Relaxed crystal structures

HgIn2Se2S2 (F-43m), relaxed in r2SCAN+rVV10:
{"group": "F-43m", "cell": {"a": 11.16}, "sites": [["Hg", "4a", 0, 0, 0], ["Hg", "4c", 0.25, 0.25, 0.25], ["In", "16e", 0.6218, 0.6218, 0.6218], ["S", "16e", 0.3853, 0.3853, 0.3853], ["Se", "16e", 0.8655, 0.8655, 0.8655]]}

Na7HgIn9Se18 (P312), relaxed in r2SCAN+rVV10:
{"group": "P312", "cell": {"a": 6.878, "c": 20.54}, "sites": [["Hg", "1a", 0, 0, 0], ["Na", "1c", "1/3", "2/3", 0], ["Na", "6l", 0.3351, 0.0006, 0.3317], ["In", "6l", 0.6719, -0.0028, 0.1633], ["In", "1b", 0, 0, 0.5], ["In", "1d", "1/3", "2/3", 0.5], ["In", "1f", "2/3", "1/3", 0.5], ["Se", "6l", 0.3256, -0.0006, 0.0877], ["Se", "2g", 0, 0, 0.2419], ["Se", "2h", "1/3", "2/3", 0.2379], ["Se", "2i", "2/3", "1/3", 0.2358], ["Se", "6l", 0.6666, 0, 0.4247]]}

CdZnIn4Se8 (F-43m), relaxed in r2SCAN+rVV10:
{"group": "F-43m", "cell": {"a": 11.255}, "sites": [["Cd", "4a", 0, 0, 0], ["Zn", "4c", 0.25, 0.25, 0.25], ["In", "16e", 0.6246, 0.6246, 0.6246], ["Se", "16e", 0.3792, 0.3792, 0.3792], ["Se", "16e", 0.8663, 0.8663, 0.8663]]}

HgCd3In8Se16 (P-4m2), relaxed in r2SCAN+rVV10:
{"group": "P-4m2", "cell": {"a": 8.055, "c": 11.388}, "sites": [["Hg", "1a", 0, 0, 0], ["Cd", "1c", 0.5, 0.5, 0.5], ["Cd", "2g", 0, 0.5, 0.7499], ["In", "4j", 0.2501, 0, 0.6243], ["In", "4k", 0.2509, 0.5, 0.1253], ["Se", "4j", 0.2694, 0, 0.8651], ["Se", "4k", 0.232, 0.5, 0.3664], ["Se", "4j", 0.2318, 0, 0.3838], ["Se", "4k", 0.2678, 0.5, 0.8841]]}

HgCd3In8Se16 (P-4), relaxed in r2SCAN+rVV10:
{"group": "P-4", "cell": {"a": 8.318, "c": 11.561}, "sites": [["Hg", "1a", 0, 0, 0], ["Cd", "1c", 0.5, 0.5, 0], ["Cd", "2g", 0, 0.5, 0.4998], ["In", "1b", 0, 0, 0.5], ["In", "1d", 0.5, 0.5, 0.5], ["In", "2g", 0, 0.5, -0.0001], ["In", "4h", 0.2495, 0.2492, 0.2499], ["Se", "4h", 0.2554, 0.9766, 0.1391], ["Se", "4h", 0.7542, 0.4794, 0.1376], ["Se", "4h", 0.7542, 0.9783, 0.6378], ["Se", "4h", 0.254, 0.4791, 0.6376]]}

HgCd3In8Se16 (P-42m), relaxed in r2SCAN+rVV10:
{"group": "P-42m", "cell": {"a": 11.591, "c": 5.957}, "sites": [["Hg", "1a", 0, 0, 0], ["Cd", "1d", 0.5, 0.5, 0], ["Cd", "2e", 0.5, 0, 0], ["In", "4k", 0.25, 0, 0.5], ["In", "4j", 0.2498, 0.5, 0.5], ["Se", "4n", 0.1387, 0.1387, 0.2327], ["Se", "4n", 0.6374, 0.6374, 0.2326], ["Se", "8o", 0.6374, 0.1374, 0.2322]]}
